Relaxed crystal structures

InGaAs2 (F-43m), relaxed in r2SCAN+rVV10:
{"group": "F-43m", "cell": {"a": 11.75}, "sites": [["As", "4a", 0, 0, 0], ["As", "4b", 0.5, 0.5, 0.5], ["As", "24g", 0.01, 0.25, 0.25], ["Ga", "16e", 0.1254, 0.1254, 0.1254], ["In", "16e", 0.6257, 0.6257, 0.6257]]}

In8AlAs9 (I-4m2), relaxed in r2SCAN+rVV10:
{"group": "I-4m2", "cell": {"a": 12.798, "c": 6.033}, "sites": [["Al", "2a", 0, 0, 0], ["In", "8g", 0.3357, 0.3357, 0], ["In", "8i", 0.3313, 0, -0.0004], ["As", "2c", 0, 0.5, 0.25], ["As", "8i", 0.1578, 0, 0.7635], ["As", "8h", 0.3328, 0.8328, 0.25]]}

In7AlAs8 (P3m1), relaxed in r2SCAN+rVV10:
{"group": "P3m1", "cell": {"a": 8.507, "c": 6.986}, "sites": [["Al", "1a", 0, 0, 0], ["In", "3d", 0.4995, 0.5005, 0.0006], ["In", "1c", "2/3", "1/3", 0.499], ["In", "3d", 0.1638, 0.8362, 0.5025], ["As", "1a", 0, 0, 0.3534], ["As", "3d", 0.4989, 0.5011, 0.3775], ["As", "1c", "2/3", "1/3", 0.875], ["As", "3d", 0.1586, 0.8414, 0.8807]]}
